Relaxed structures: Mo(110) on N-ended Ta2N(−12−11) (ε-Fe2N structure)

The metal film is strained to fit the substrate, and the learned potential PET-MAD placed it. DFT then relaxed the substrate's upper half and the film's two nearest planes, with the rest of the film rigid.

The substrate's slab alone (24 N and 48 Ta atoms), relaxed in r2SCAN+rVV10:
72
Lattice="7.2167 0 0 2.8489 14.1494 0 0 0 27.6177" pbc="T T F"
N 7.007 1.796 5.5
N 3.145 6.513 5.501
N 8.431 8.871 5.5
N 4.569 13.588 5.501
Ta 7.266 3.865 5.649
Ta 5.224 6.359 5.649
Ta 8.691 10.94 5.649
Ta 6.649 13.434 5.649
Ta 1.958 1.602 5.676
Ta 3.382 8.676 5.676
Ta 4.875 1.981 5.88
Ta 2.906 4.387 5.88
Ta 6.299 9.056 5.88
Ta 4.33 11.462 5.88
Ta 8.278 6.776 5.95
Ta 9.702 13.851 5.95
N 6.759 5.533 6.813
N 8.183 12.608 6.813
Ta 7.16 1.908 7.843
Ta 5.253 4.3 7.81
Ta 3.284 6.641 7.844
Ta 8.584 8.983 7.843
Ta 6.677 11.374 7.81
Ta 4.708 13.716 7.844
N 5.013 2.166 7.97
N 3.113 4.486 7.971
N 6.437 9.24 7.97
N 4.537 11.561 7.971
Ta 4.836 0.018 8.198
Ta 2.894 2.368 8.208
Ta 0.973 4.736 8.197
Ta 6.26 7.093 8.198
Ta 4.318 9.442 8.208
Ta 2.398 11.811 8.197
N 1.424 1.166 9.18
N 2.849 8.241 9.18
Ta 5.22 2.312 10.129
Ta 3.297 4.66 10.129
Ta 6.644 9.386 10.129
Ta 4.721 11.734 10.129
Ta 8.61 7.049 10.199
Ta 10.035 14.123 10.199
N 5.065 0.176 10.375
N 1.173 4.93 10.375
N 6.489 7.251 10.375
N 2.597 12.005 10.375
Ta 2.927 0.447 10.511
Ta 1.016 2.781 10.511
Ta 6.257 5.122 10.54
Ta 4.351 7.522 10.511
Ta 2.441 9.855 10.511
Ta 7.681 12.197 10.54
N 4.735 3.876 11.488
N 6.159 10.951 11.488
Ta 3.233 2.647 12.396
Ta 4.658 9.722 12.396
Ta 5.227 0.345 12.538
Ta 1.371 5.056 12.538
Ta 6.652 7.42 12.538
Ta 2.795 12.131 12.537
Ta 6.292 3.037 12.612
Ta 4.219 5.569 12.612
Ta 7.717 10.111 12.612
Ta 5.644 12.644 12.612
N 3.087 0.566 12.834
Ta 0.91 0.745 12.797
N 1.164 2.914 12.834
N 4.511 7.641 12.834
Ta 2.334 7.819 12.797
N 2.589 9.989 12.834
N 8.124 6.651 13.644
N 9.549 13.726 13.644

The strained film alone (64 Mo atoms), relaxed in r2SCAN+rVV10:
64
Lattice="7.2167 0 0 2.8489 14.1494 0 0 0 27.6177" pbc="T T F"
Mo 4.506 0.725 15.726
Mo 6.939 1.609 15.726
Mo 2.156 2.493 15.726
Mo 4.589 3.378 15.726
Mo 7.023 4.262 15.726
Mo 2.239 5.146 15.726
Mo 4.672 6.031 15.726
Mo 7.106 6.915 15.726
Mo 2.322 7.799 15.726
Mo 4.756 8.684 15.726
Mo 7.189 9.568 15.726
Mo 2.405 10.452 15.726
Mo 4.839 11.337 15.726
Mo 7.272 12.221 15.726
Mo 9.705 13.105 15.726
Mo 4.922 13.99 15.726
Mo 0.901 0.72 17.97
Mo 3.334 1.604 17.97
Mo 5.768 2.489 17.97
Mo 0.984 3.373 17.97
Mo 3.418 4.257 17.97
Mo 5.851 5.141 17.97
Mo 8.284 6.026 17.97
Mo 3.501 6.91 17.97
Mo 5.934 7.795 17.97
Mo 8.367 8.679 17.97
Mo 3.584 9.563 17.97
Mo 6.017 10.447 17.97
Mo 8.45 11.332 17.97
Mo 3.667 12.216 17.97
Mo 6.1 13.1 17.97
Mo 8.533 13.985 17.97
Mo 4.508 0.717 20.285
Mo 6.941 1.601 20.285
Mo 2.158 2.486 20.285
Mo 4.591 3.37 20.285
Mo 7.024 4.254 20.285
Mo 2.241 5.138 20.285
Mo 4.674 6.023 20.285
Mo 7.107 6.907 20.285
Mo 2.324 7.792 20.285
Mo 4.757 8.676 20.285
Mo 7.191 9.56 20.285
Mo 2.407 10.444 20.285
Mo 4.84 11.329 20.285
Mo 7.274 12.213 20.285
Mo 9.707 13.098 20.285
Mo 4.924 13.982 20.285
Mo 0.9 0.717 22.508
Mo 3.333 1.601 22.508
Mo 5.766 2.485 22.508
Mo 0.983 3.37 22.508
Mo 3.416 4.254 22.508
Mo 5.849 5.138 22.508
Mo 8.283 6.023 22.508
Mo 3.499 6.907 22.508
Mo 5.932 7.791 22.508
Mo 8.366 8.676 22.508
Mo 3.582 9.56 22.508
Mo 6.015 10.444 22.508
Mo 8.449 11.329 22.508
Mo 3.665 12.213 22.508
Mo 6.099 13.098 22.508
Mo 8.532 13.982 22.508
